Relaxed point defects in MgAs2 (I4122)

Each is one defect in a periodic cell, named by the atoms that it adds and removes. Nearby atoms may have rearranged, and its site needn't be the most stable one. Unless it was free, the lattice is the bulk crystal's, which may come from another functional.

Cu in place of one As atom (As31CuMg16, charge -4), loosely relaxed in r2SCAN:
48
Lattice="-7.9448 7.9448 0 -7.9448 -7.9448 0 -7.9448 0 9.2043" pbc="T T T"
Mg -15.833 -0.012 0.007
As -11.458 -2.065 0.513
As -3.497 -2.019 0.521
As -4.469 1.96 0.604
Cu -12.752 1.849 0.718
Mg -9.088 -0.694 0.884
Mg -7.8 -3.992 1.148
Mg -8.337 3.439 1.093
As -10.413 1.568 1.254
As -13.99 0.1 1.772
As -5.973 0.408 1.786
As -9.899 7.396 1.75
Mg -11.71 3.77 2.2
Mg -11.861 -3.903 2.265
As -15.397 1.855 2.844
As -8.07 -2.031 2.884
As -8.385 5.782 2.851
Mg -11.711 0.127 3.099
As -7.344 1.995 3.054
Mg -3.965 -0.02 3.477
As -9.774 -3.467 3.946
As -13.77 3.395 3.961
As -13.75 -4.374 4.126
As -9.961 4.392 4.121
Mg -15.828 -0.132 4.556
Mg -7.728 -0.094 4.631
As -11.331 -1.872 4.996
As -12.198 -5.926 5.238
As -12.282 1.88 5.18
As -11.476 5.95 5.252
Mg -15.781 3.913 5.688
Mg -15.849 -3.933 5.829
As -9.842 -0.342 6.25
As -13.894 0.416 6.314
As -13.721 -7.449 6.434
As -17.831 -0.478 6.375
Mg -11.952 -3.812 6.829
Mg -11.972 3.949 6.974
As -8.312 -1.899 7.374
As -15.508 1.9 7.429
As -15.319 -5.908 7.524
As -16.307 -1.969 7.616
Mg -11.915 0.02 8.029
Mg -19.655 0.104 8.302
As -17.82 4.517 8.431
As -17.842 -3.64 8.616
As -14.01 3.442 8.627
As -13.767 -4.358 8.682

Cu in place of one As atom (As31CuMg16, charge -2), relaxed in r2SCAN:
48
Lattice="-7.9448 7.9448 0 -7.9448 -7.9448 0 -7.9448 0 9.2043" pbc="T T T"
Mg -15.803 -0.032 0.091
Mg -8.124 -0.23 0.333
As -11.65 -1.951 0.421
As -3.513 -2.008 0.541
As -4.42 2.016 0.63
Cu -12.617 1.623 0.66
As -10.606 0.299 1.046
Mg -7.978 3.88 1.13
Mg -7.835 -3.916 1.187
As -9.92 7.422 1.729
As -5.922 0.452 1.775
As -14.131 0.35 2.035
Mg -12.18 3.94 2.172
Mg -11.862 -3.848 2.306
As -8.144 -1.898 2.79
As -7.462 1.988 2.943
As -8.444 5.805 2.872
As -15.613 2.066 3.009
Mg -11.897 0.086 3.352
Mg -3.927 0.002 3.476
As -9.801 -3.348 3.924
As -10.035 4.253 3.928
As -13.889 -4.35 4.045
As -13.932 3.546 4.113
Mg -15.642 -0.148 4.459
Mg -7.826 -0.097 4.602
As -11.368 -1.866 5.122
As -11.445 5.893 5.132
As -12.322 -5.881 5.169
As -12.372 1.97 5.209
Mg -15.965 -4.05 5.775
Mg -15.956 3.872 5.796
As -17.754 -0.522 6.148
As -13.824 -7.422 6.357
As -9.829 -0.386 6.38
As -13.862 0.392 6.365
Mg -11.96 -3.845 6.888
Mg -11.939 3.993 6.936
As -16.326 -2.009 7.491
As -16.271 5.962 7.502
As -15.451 1.847 7.568
As -15.281 -5.896 7.654
Mg -19.668 0.012 7.846
Mg -11.868 0.041 8.084
As -13.941 3.473 8.627
As -17.851 4.411 8.564
As -17.875 -3.502 8.681
As -13.658 -4.42 8.842

Cu in place of one As atom (As31CuMg16), loosely relaxed in r2SCAN:
48
Lattice="-7.9448 7.9448 0 -7.9448 -7.9448 0 -7.9448 0 9.2043" pbc="T T T"
Mg -15.809 0.044 0.047
As -3.43 -1.931 0.521
As -11.374 -2.052 0.638
Cu -13.389 1.975 0.603
As -4.379 1.98 0.585
Mg -7.868 -4.029 1.114
Mg -7.889 3.985 1.184
As -9.824 -0.49 1.736
As -5.907 0.43 1.719
As -13.8 0.06 1.78
As -9.874 7.511 1.755
Mg -12.111 4.055 2.121
Mg -11.878 -4.006 2.355
As -15.343 1.817 2.783
As -8.296 -2.043 2.879
As -7.454 1.966 2.872
As -8.442 5.898 2.946
Mg -11.781 -0.002 3.457
Mg -3.93 0.026 3.467
As -13.903 -4.402 4.043
As -9.842 -3.556 4.045
As -13.886 3.416 3.982
As -10.065 4.383 3.992
Mg -7.846 -0.028 4.6
Mg -15.943 -0.052 4.654
As -12.345 -5.916 5.187
As -11.353 -1.981 5.183
As -12.345 1.942 5.182
As -11.571 5.955 5.183
Mg -15.954 -3.945 5.714
Mg -15.808 3.979 5.771
As -9.828 -0.424 6.328
As -13.896 0.422 6.326
As -13.876 -7.397 6.391
As -18.003 -0.428 6.378
Mg -11.794 -3.959 6.902
Mg -11.887 3.948 6.905
As -16.375 -1.942 7.416
As -15.4 1.99 7.499
As -16.229 6.001 7.49
As -15.339 -5.802 7.587
Mg -11.867 0.031 8.012
Mg -20.049 -0.077 8.259
As -13.791 -4.066 8.606
As -17.818 -3.546 8.605
As -17.772 4.454 8.62
As -13.856 3.526 8.655
Mg -15.819 -0.036 9.182

Cu in place of one As atom (As31CuMg16, charge +2), loosely relaxed in r2SCAN:
48
Lattice="-7.9448 7.9448 0 -7.9448 -7.9448 0 -7.9448 0 9.2043" pbc="T T T"
As -3.518 -1.993 0.49
As -11.491 -1.96 0.571
As -4.387 1.993 0.553
Mg -7.94 -3.876 1.045
Mg -7.884 3.914 1.067
As -9.982 -0.376 1.678
As -2.02 -0.411 1.653
As -5.948 0.487 1.702
Cu -13.685 2.519 1.729
As -14.262 0.109 2.026
Mg -11.915 -3.982 2.283
Mg -11.86 4.363 2.454
As -8.356 6.007 2.664
As -8.416 -1.922 2.815
As -7.485 2.024 2.87
As -15.69 1.989 2.96
Mg -3.969 0.067 3.415
Mg -11.948 -0.087 3.455
As -13.886 -4.39 4.026
As -9.915 -3.485 3.965
As -13.873 3.421 4.018
As -9.783 4.457 4.069
Mg -15.795 -0.109 4.637
Mg -7.957 0.019 4.558
As -12.306 1.916 5.146
As -11.391 5.97 5.104
As -12.338 -5.931 5.15
As -11.442 -2.005 5.203
Mg -15.945 3.948 5.721
Mg -15.775 -3.965 5.841
As -9.884 -0.467 6.32
As -17.829 -0.41 6.303
As -13.866 0.442 6.337
As -5.951 0.477 6.268
Mg -11.875 3.952 6.837
Mg -11.81 -4.027 6.913
As -15.399 2.008 7.443
As -16.318 -1.944 7.484
As -16.286 5.934 7.45
As -15.339 -5.954 7.569
Mg -19.938 -0.217 7.903
Mg -11.865 0.038 8.023
As -17.881 -3.478 8.582
As -13.84 3.533 8.575
As -17.826 4.405 8.612
As -13.609 -4.695 8.795
Mg -7.997 -0.025 9.141
Mg -15.89 0.06 9.199

Cu in place of one As atom (As31CuMg16, charge -3, atomic moments summing to 0.6 μB), loosely relaxed in r2SCAN:
48
Lattice="-7.9448 7.9448 0 -7.9448 -7.9448 0 -7.9448 0 9.2043" pbc="T T T"
Mg -15.81 -0.025 0.011
As -11.449 -2.068 0.506
As -3.485 -2.018 0.527
As -4.482 1.955 0.608
Cu -12.973 1.86 0.771
Mg -9.09 -0.68 0.855
Mg -7.799 -3.968 1.114
Mg -8.253 3.549 1.106
As -10.589 1.536 1.284
As -6.002 0.391 1.747
As -9.887 7.412 1.736
As -13.94 -0.014 1.836
Mg -11.722 3.806 2.218
Mg -11.876 -3.914 2.264
As -15.305 1.848 2.789
As -8.087 -2.036 2.87
As -8.376 5.813 2.856
As -7.393 1.959 3.021
Mg -11.681 0.106 3.24
Mg -3.98 -0.018 3.438
As -9.775 -3.488 3.934
As -13.746 3.394 3.98
As -13.804 -4.388 4.095
As -9.942 4.4 4.12
Mg -15.829 -0.112 4.576
Mg -7.74 -0.118 4.633
As -11.325 -1.911 5.026
As -12.24 -5.93 5.194
As -12.283 1.89 5.225
As -11.464 5.965 5.226
Mg -15.788 3.898 5.692
Mg -15.854 -3.927 5.839
As -9.838 -0.375 6.272
As -13.901 0.413 6.338
As -13.734 -7.454 6.422
As -17.846 -0.458 6.373
Mg -11.908 -3.855 6.819
Mg -11.971 3.984 6.977
As -16.242 6.02 7.389
As -15.307 -5.912 7.538
As -15.509 1.903 7.459
As -16.316 -1.95 7.606
Mg -11.913 0.014 8.04
Mg -19.706 0.089 8.287
As -17.811 4.496 8.46
As -13.768 -4.301 8.641
As -17.842 -3.638 8.602
As -14 3.456 8.629

Cu in place of one As atom (As31CuMg16, charge -1, atomic moments summing to 0.4 μB), loosely relaxed in r2SCAN:
48
Lattice="-7.9448 7.9448 0 -7.9448 -7.9448 0 -7.9448 0 9.2043" pbc="T T T"
Mg -15.819 0.062 0.038
As -3.442 -1.953 0.534
As -11.386 -2.031 0.627
Cu -13.376 1.977 0.6
As -4.382 1.98 0.584
Mg -7.877 -4.047 1.123
Mg -7.908 3.983 1.188
As -9.826 -0.484 1.747
As -13.805 0.035 1.748
As -5.913 0.429 1.713
As -9.87 7.516 1.753
Mg -12.068 3.967 2.094
Mg -11.879 -3.992 2.347
As -15.325 1.832 2.801
As -8.308 -2.057 2.888
As -16.376 -2.04 2.948
As -7.462 1.965 2.876
Mg -11.802 0.013 3.446
Mg -3.927 0.015 3.465
As -13.895 -4.408 4.041
As -13.859 3.464 3.996
As -10.055 4.364 3.973
As -9.857 -3.573 4.057
Mg -7.849 -0.037 4.604
Mg -15.946 -0.032 4.652
As -12.34 -5.928 5.181
As -11.378 -1.986 5.182
As -12.338 1.95 5.189
As -11.552 5.956 5.184
Mg -15.955 -3.959 5.717
Mg -15.803 3.991 5.765
As -9.85 -0.409 6.313
As -13.891 0.429 6.329
As -13.854 -7.447 6.375
As -17.995 -0.404 6.398
Mg -11.809 -3.981 6.917
Mg -11.879 3.954 6.905
As -16.37 -1.945 7.418
As -15.408 1.994 7.496
As -16.248 6.017 7.48
As -15.324 -5.817 7.567
Mg -11.873 0.014 8.021
Mg -20.013 0.002 8.283
As -13.798 -4.038 8.63
As -17.815 -3.554 8.61
As -17.773 4.446 8.614
As -13.861 3.531 8.66
Mg -15.845 -0.028 9.18

Cu in place of one As atom (As31CuMg16, charge +1, atomic moments summing to 0.6 μB), loosely relaxed in r2SCAN:
48
Lattice="-7.9448 7.9448 0 -7.9448 -7.9448 0 -7.9448 0 9.2043" pbc="T T T"
Mg -15.833 -0.01 0.036
As -3.419 -1.931 0.525
As -11.357 -2.039 0.646
As -4.382 1.988 0.578
Cu -13.788 2.002 0.677
Mg -7.89 -3.963 1.107
Mg -7.874 3.978 1.185
As -9.821 -0.465 1.731
As -5.907 0.441 1.716
As -13.8 0 1.814
As -9.874 7.521 1.759
Mg -12.099 4.084 2.151
Mg -11.874 -4.013 2.354
As -15.305 1.841 2.761
As -16.37 -2.034 2.931
As -8.293 -2.018 2.879
As -7.443 1.975 2.881
Mg -11.75 -0.009 3.487
Mg -3.94 0.016 3.461
As -9.824 -3.565 4.023
As -13.87 3.41 4
As -10.037 4.386 3.997
As -13.893 -4.392 4.052
Mg -7.863 -0.009 4.596
Mg -15.912 -0.083 4.66
As -12.345 -5.93 5.185
As -11.332 -1.994 5.173
As -12.33 1.937 5.186
As -11.543 5.959 5.182
Mg -15.929 -3.929 5.719
Mg -15.807 3.976 5.769
As -9.83 -0.425 6.329
As -13.888 0.413 6.326
As -13.884 -7.405 6.38
As -17.982 -0.419 6.377
Mg -11.727 -3.977 6.858
Mg -11.89 3.952 6.899
As -16.366 -1.946 7.432
As -15.39 1.993 7.485
As -16.247 5.982 7.483
As -15.331 -5.828 7.595
Mg -11.865 0.037 8.015
Mg -20.055 -0.092 8.236
As -13.749 -4.089 8.559
As -17.825 -3.546 8.6
As -13.857 3.533 8.646
As -17.776 4.435 8.639
Mg -15.812 -0.014 9.178

Cu in place of one As atom (As31CuMg16, charge -5, atomic moments summing to 0.4 μB), loosely relaxed in r2SCAN:
48
Lattice="-7.9448 7.9448 0 -7.9448 -7.9448 0 -7.9448 0 9.2043" pbc="T T T"
Mg -15.801 -0.015 0.009
As -11.531 -2.099 0.405
As -3.497 -2.023 0.54
As -4.471 1.975 0.609
Cu -12.667 1.807 0.726
Mg -9.188 -0.787 0.852
Mg -8.348 3.44 1.102
Mg -7.796 -4.002 1.153
As -10.344 1.532 1.276
As -9.872 7.411 1.735
As -14.007 0.195 1.836
As -5.953 0.396 1.783
Mg -11.774 3.74 2.206
Mg -11.862 -3.871 2.26
As -8.389 5.766 2.839
As -8.108 -2.024 2.875
As -15.476 1.938 2.934
As -7.33 1.991 3.044
Mg -11.727 0.204 3.137
Mg -3.94 -0.012 3.469
As -9.817 -3.446 3.961
As -13.842 3.484 4.017
As -13.731 -4.38 4.133
As -9.969 4.351 4.095
Mg -15.78 -0.152 4.526
Mg -7.76 -0.083 4.623
As -11.397 -1.84 5.011
As -12.176 -5.946 5.242
As -12.328 1.953 5.213
As -11.437 5.953 5.241
Mg -15.866 3.859 5.74
Mg -15.875 -3.987 5.825
As -9.863 -0.312 6.257
As -13.876 0.392 6.314
As -13.712 -7.508 6.39
As -17.78 -0.479 6.355
Mg -11.994 -3.807 6.833
Mg -12.003 4.023 7.022
As -8.335 -1.889 7.371
As -15.301 -5.952 7.503
As -15.502 1.845 7.469
As -16.271 -1.992 7.602
Mg -11.903 0.021 8.045
Mg -19.636 0.141 8.241
As -17.838 4.508 8.42
As -17.793 -3.69 8.578
As -14.05 3.443 8.644
As -13.725 -4.419 8.731
